Relaxed surfaces of CsRh3O6 (P41)

Miller indices refer to the conventional cell with roughly a = 9.9 Å, c = 6.2 Å. A slab's termination, or an adsorbate's site, needn't be the most stable one. Unless it was free, the lattice is the bulk crystal's, which may come from another functional.

A (110) slab with O added as an adsorbate (8 Cs, 49 O and 24 Rh atoms, net moment 8 μB), relaxed in RPBE with the first 64 atoms held:
81
Lattice="6.2528 0 0 0 14.3341 0 0 0 30.4875" pbc="T T F"
Cs 0.836 3.403 6.031
O 2.39 5.419 7.313
O 5.514 5.414 7.314
Rh 0.825 5.581 8.538
Rh 3.953 5.578 8.524
O 0.825 7.609 8.468
O 3.953 7.608 8.457
O 0.824 10.159 8.498
O 3.954 10.169 8.507
Rh 2.394 8.852 8.574
Rh 5.511 8.851 8.579
Cs 3.957 14.123 8.909
O 0.827 3.579 9.004
O 3.945 3.583 9.019
O 2.403 5.512 9.879
O 5.504 5.511 9.89
Rh 2.389 3.512 10.338
Rh 5.509 3.503 10.328
O 2.386 9.445 10.484
O 5.519 9.44 10.486
Rh 0.821 10.795 10.475
Rh 3.953 10.77 10.503
O 2.395 12.097 10.518
O 5.504 12.096 10.535
O 2.387 1.51 10.858
O 5.507 1.507 10.864
Cs 0.899 7.184 11.593
O 0.822 3.474 11.661
O 3.945 3.472 11.656
Rh 0.824 1.504 12.205
Rh 3.943 1.516 12.216
O 0.817 13.868 12.386
O 3.951 13.873 12.375
O 0.816 11.288 12.469
O 3.949 11.287 12.488
Rh 2.383 12.637 12.491
Rh 5.51 12.621 12.522
O 2.381 1.656 13.469
O 5.512 1.683 13.481
Cs 5.44 4.717 13.787
Cs 2.313 9.618 14.2
O 2.386 12.651 14.506
O 5.507 12.678 14.519
Rh 2.383 1.713 15.465
Rh 5.51 1.697 15.496
O 0.822 3.047 15.499
O 3.943 3.046 15.519
O 0.824 0.462 15.612
O 3.943 0.466 15.602
Rh 0.817 12.818 15.772
Rh 3.95 12.83 15.782
O 0.819 10.862 16.331
O 3.949 10.86 16.326
Cs 4.025 7.15 16.395
O 2.38 12.828 17.123
O 5.513 12.824 17.13
O 2.378 2.238 17.452
O 5.522 2.237 17.469
Rh 3.948 3.539 17.512
Rh 0.827 3.564 17.485
O 2.392 4.894 17.502
O 5.513 4.889 17.504
Rh 5.515 10.822 17.65
Rh 2.382 10.831 17.66
O 2.379 8.824 18.07
O 5.53 8.835 18.083
O 0.821 10.737 18.969
O 3.951 10.748 18.991
Cs 0.834 0.227 19.124
O 3.972 6.702 19.347
Rh 2.384 5.444 19.379
O 0.815 6.7 19.388
Rh 0.825 8.724 19.425
Rh 3.955 8.735 19.416
O 0.842 4.097 19.463
O 3.933 4.108 19.472
Rh 5.519 5.42 19.611
O 2.387 8.85 20.634
O 5.519 8.865 20.635
O 5.504 5.394 21.39
Cs 3.944 10.697 22.124

A (110) slab with O added as an adsorbate (8 Cs, 49 O and 24 Rh atoms, net moment 5.8 μB), relaxed in RPBE with the first 64 atoms held:
81
Lattice="6.2528 0 0 0 14.3341 0 0 0 30.4875" pbc="T T F"
Cs 0.836 3.403 6.031
O 2.39 5.419 7.313
O 5.514 5.414 7.314
Rh 0.825 5.581 8.538
Rh 3.953 5.578 8.524
O 0.825 7.609 8.468
O 3.953 7.608 8.457
O 0.824 10.159 8.498
O 3.954 10.169 8.507
Rh 2.394 8.852 8.574
Rh 5.511 8.851 8.579
Cs 3.957 14.123 8.909
O 0.827 3.579 9.004
O 3.945 3.583 9.019
O 2.403 5.512 9.879
O 5.504 5.511 9.89
Rh 2.389 3.512 10.338
Rh 5.509 3.503 10.328
O 2.386 9.445 10.484
O 5.519 9.44 10.486
Rh 0.821 10.795 10.475
Rh 3.953 10.77 10.503
O 2.395 12.097 10.518
O 5.504 12.096 10.535
O 2.387 1.51 10.858
O 5.507 1.507 10.864
Cs 0.899 7.184 11.593
O 0.822 3.474 11.661
O 3.945 3.472 11.656
Rh 0.824 1.504 12.205
Rh 3.943 1.516 12.216
O 0.817 13.868 12.386
O 3.951 13.873 12.375
O 0.816 11.288 12.469
O 3.949 11.287 12.488
Rh 2.383 12.637 12.491
Rh 5.51 12.621 12.522
O 2.381 1.656 13.469
O 5.512 1.683 13.481
Cs 5.44 4.717 13.787
Cs 2.313 9.618 14.2
O 2.386 12.651 14.506
O 5.507 12.678 14.519
Rh 2.383 1.713 15.465
Rh 5.51 1.697 15.496
O 0.822 3.047 15.499
O 3.943 3.046 15.519
O 0.824 0.462 15.612
O 3.943 0.466 15.602
Rh 0.817 12.818 15.772
Rh 3.95 12.83 15.782
O 0.819 10.862 16.331
O 3.949 10.86 16.326
Cs 4.025 7.15 16.395
O 2.38 12.828 17.123
O 5.513 12.824 17.13
O 2.378 2.238 17.452
O 5.522 2.237 17.469
Rh 3.948 3.539 17.512
Rh 0.827 3.564 17.485
O 2.392 4.894 17.502
O 5.513 4.889 17.504
Rh 5.515 10.822 17.65
Rh 2.382 10.831 17.66
O 5.531 8.799 18.013
O 2.393 8.847 18.2
O 0.794 10.761 19
O 3.982 10.763 18.994
Cs 0.906 0.265 19.052
Rh 2.387 5.491 19.397
Rh 5.522 5.48 19.413
O 0.834 4.162 19.478
O 3.947 4.174 19.487
O 0.827 6.731 19.526
O 3.957 6.74 19.522
Rh 0.773 8.744 19.469
Rh 4.018 8.768 19.48
O 5.526 8.825 20.672
O 1.708 9.032 21.166
O 3.072 9.054 21.171
Cs 5.372 11.382 21.597

A (110) slab with Cl added as an adsorbate (1 Cl, 8 Cs, 48 O and 24 Rh atoms, net moment 6.4 μB), relaxed in RPBE with the first 64 atoms held:
81
Lattice="6.2528 0 0 0 14.3341 0 0 0 30.4875" pbc="T T F"
Cs 0.836 3.403 6.031
O 2.39 5.419 7.313
O 5.514 5.414 7.314
Rh 0.825 5.581 8.538
Rh 3.953 5.578 8.524
O 0.825 7.609 8.468
O 3.953 7.608 8.457
O 0.824 10.159 8.498
O 3.954 10.169 8.507
Rh 2.394 8.852 8.574
Rh 5.511 8.851 8.579
Cs 3.957 14.123 8.909
O 0.827 3.579 9.004
O 3.945 3.583 9.019
O 2.403 5.512 9.879
O 5.504 5.511 9.89
Rh 2.389 3.512 10.338
Rh 5.509 3.503 10.328
O 2.386 9.445 10.484
O 5.519 9.44 10.486
Rh 0.821 10.795 10.475
Rh 3.953 10.77 10.503
O 2.395 12.097 10.518
O 5.504 12.096 10.535
O 2.387 1.51 10.858
O 5.507 1.507 10.864
Cs 0.899 7.184 11.593
O 0.822 3.474 11.661
O 3.945 3.472 11.656
Rh 0.824 1.504 12.205
Rh 3.943 1.516 12.216
O 0.817 13.868 12.386
O 3.951 13.873 12.375
O 0.816 11.288 12.469
O 3.949 11.287 12.488
Rh 2.383 12.637 12.491
Rh 5.51 12.621 12.522
O 2.381 1.656 13.469
O 5.512 1.683 13.481
Cs 5.44 4.717 13.787
Cs 2.313 9.618 14.2
O 2.386 12.651 14.506
O 5.507 12.678 14.519
Rh 2.383 1.713 15.465
Rh 5.51 1.697 15.496
O 0.822 3.047 15.499
O 3.943 3.046 15.519
O 0.824 0.462 15.612
O 3.943 0.466 15.602
Rh 0.817 12.818 15.772
Rh 3.95 12.83 15.782
O 0.819 10.862 16.331
O 3.949 10.86 16.326
Cs 4.025 7.15 16.395
O 2.38 12.828 17.123
O 5.513 12.824 17.13
O 2.378 2.238 17.452
O 5.522 2.237 17.469
Rh 3.948 3.539 17.512
Rh 0.827 3.564 17.485
O 2.392 4.894 17.502
O 5.513 4.889 17.504
Rh 5.515 10.822 17.65
Rh 2.382 10.831 17.66
O 2.381 8.827 18.098
O 5.525 8.825 18.109
O 0.819 10.725 18.935
O 3.954 10.74 18.952
Rh 2.385 5.488 19.402
Rh 5.521 5.488 19.406
O 0.828 4.18 19.47
O 3.951 4.191 19.477
O 0.828 6.728 19.519
O 3.952 6.734 19.501
Rh 0.825 8.76 19.47
Rh 3.95 8.773 19.472
Cs 0.828 0.163 19.557
O 2.388 8.921 20.652
O 5.514 8.917 20.653
Cs 3.954 11.366 22.468
Cl 0.829 12.888 22.479

A (110) slab with Cl added as an adsorbate (1 Cl, 8 Cs, 48 O and 24 Rh atoms, net moment 6.4 μB), relaxed in RPBE with the first 64 atoms held:
81
Lattice="6.2528 0 0 0 14.3341 0 0 0 30.4875" pbc="T T F"
Cs 0.836 3.403 6.031
O 2.39 5.419 7.313
O 5.514 5.414 7.314
Rh 0.825 5.581 8.538
Rh 3.953 5.578 8.524
O 0.825 7.609 8.468
O 3.953 7.608 8.457
O 0.824 10.159 8.498
O 3.954 10.169 8.507
Rh 2.394 8.852 8.574
Rh 5.511 8.851 8.579
Cs 3.957 14.123 8.909
O 0.827 3.579 9.004
O 3.945 3.583 9.019
O 2.403 5.512 9.879
O 5.504 5.511 9.89
Rh 2.389 3.512 10.338
Rh 5.509 3.503 10.328
O 2.386 9.445 10.484
O 5.519 9.44 10.486
Rh 0.821 10.795 10.475
Rh 3.953 10.77 10.503
O 2.395 12.097 10.518
O 5.504 12.096 10.535
O 2.387 1.51 10.858
O 5.507 1.507 10.864
Cs 0.899 7.184 11.593
O 0.822 3.474 11.661
O 3.945 3.472 11.656
Rh 0.824 1.504 12.205
Rh 3.943 1.516 12.216
O 0.817 13.868 12.386
O 3.951 13.873 12.375
O 0.816 11.288 12.469
O 3.949 11.287 12.488
Rh 2.383 12.637 12.491
Rh 5.51 12.621 12.522
O 2.381 1.656 13.469
O 5.512 1.683 13.481
Cs 5.44 4.717 13.787
Cs 2.313 9.618 14.2
O 2.386 12.651 14.506
O 5.507 12.678 14.519
Rh 2.383 1.713 15.465
Rh 5.51 1.697 15.496
O 0.822 3.047 15.499
O 3.943 3.046 15.519
O 0.824 0.462 15.612
O 3.943 0.466 15.602
Rh 0.817 12.818 15.772
Rh 3.95 12.83 15.782
O 0.819 10.862 16.331
O 3.949 10.86 16.326
Cs 4.025 7.15 16.395
O 2.38 12.828 17.123
O 5.513 12.824 17.13
O 2.378 2.238 17.452
O 5.522 2.237 17.469
Rh 3.948 3.539 17.512
Rh 0.827 3.564 17.485
O 2.392 4.894 17.502
O 5.513 4.889 17.504
Rh 5.515 10.822 17.65
Rh 2.382 10.831 17.66
O 2.38 8.823 18.092
O 5.527 8.821 18.103
O 0.819 10.727 18.946
O 3.955 10.726 18.947
Rh 2.385 5.485 19.404
Rh 5.52 5.484 19.408
O 0.827 4.175 19.472
O 3.951 4.194 19.473
O 0.827 6.725 19.517
O 3.952 6.73 19.505
Rh 0.826 8.754 19.46
Rh 3.951 8.763 19.461
Cs 0.803 0.421 19.927
O 2.384 8.921 20.654
O 5.519 8.917 20.654
Cl 3.933 14.215 21.611
Cs 3.952 11.097 22.284

A (110) slab (8 Cs, 48 O and 24 Rh atoms, net moment 6.8 μB), relaxed in RPBE with the first 64 atoms held:
80
Lattice="6.2528 0 0 0 14.3341 0 0 0 30.4875" pbc="T T F"
Cs 0.836 3.403 6.031
O 2.39 5.419 7.313
O 5.514 5.414 7.314
Rh 0.825 5.581 8.538
Rh 3.953 5.578 8.524
O 0.825 7.609 8.468
O 3.953 7.608 8.457
O 0.824 10.159 8.498
O 3.954 10.169 8.507
Rh 2.394 8.852 8.574
Rh 5.511 8.851 8.579
Cs 3.957 14.123 8.909
O 0.827 3.579 9.004
O 3.945 3.583 9.019
O 2.403 5.512 9.879
O 5.504 5.511 9.89
Rh 2.389 3.512 10.338
Rh 5.509 3.503 10.328
O 2.386 9.445 10.484
O 5.519 9.44 10.486
Rh 0.821 10.795 10.475
Rh 3.953 10.77 10.503
O 2.395 12.097 10.518
O 5.504 12.096 10.535
O 2.387 1.51 10.858
O 5.507 1.507 10.864
Cs 0.899 7.184 11.593
O 0.822 3.474 11.661
O 3.945 3.472 11.656
Rh 0.824 1.504 12.205
Rh 3.943 1.516 12.216
O 0.817 13.868 12.386
O 3.951 13.873 12.375
O 0.816 11.288 12.469
O 3.949 11.287 12.488
Rh 2.383 12.637 12.491
Rh 5.51 12.621 12.522
O 2.381 1.656 13.469
O 5.512 1.683 13.481
Cs 5.44 4.717 13.787
Cs 2.313 9.618 14.2
O 2.386 12.651 14.506
O 5.507 12.678 14.519
Rh 2.383 1.713 15.465
Rh 5.51 1.697 15.496
O 0.822 3.047 15.499
O 3.943 3.046 15.519
O 0.824 0.462 15.612
O 3.943 0.466 15.602
Rh 0.817 12.818 15.772
Rh 3.95 12.83 15.782
O 0.819 10.862 16.331
O 3.949 10.86 16.326
Cs 4.025 7.15 16.395
O 2.38 12.828 17.123
O 5.513 12.824 17.13
O 2.378 2.238 17.452
O 5.522 2.237 17.469
Rh 3.948 3.539 17.512
Rh 0.827 3.564 17.485
O 2.392 4.894 17.502
O 5.513 4.889 17.504
Rh 5.515 10.822 17.65
Rh 2.382 10.831 17.66
O 2.378 8.823 18.098
O 5.53 8.822 18.108
O 0.819 10.75 18.969
O 3.954 10.755 18.984
Cs 0.832 0.211 19.078
Rh 2.384 5.484 19.408
Rh 5.52 5.483 19.413
Rh 3.952 8.754 19.45
O 0.827 4.166 19.48
O 3.951 4.176 19.488
O 0.826 6.726 19.531
O 3.952 6.726 19.519
Rh 0.826 8.757 19.464
O 2.387 8.919 20.674
O 5.517 8.916 20.675
Cs 3.959 10.931 21.956
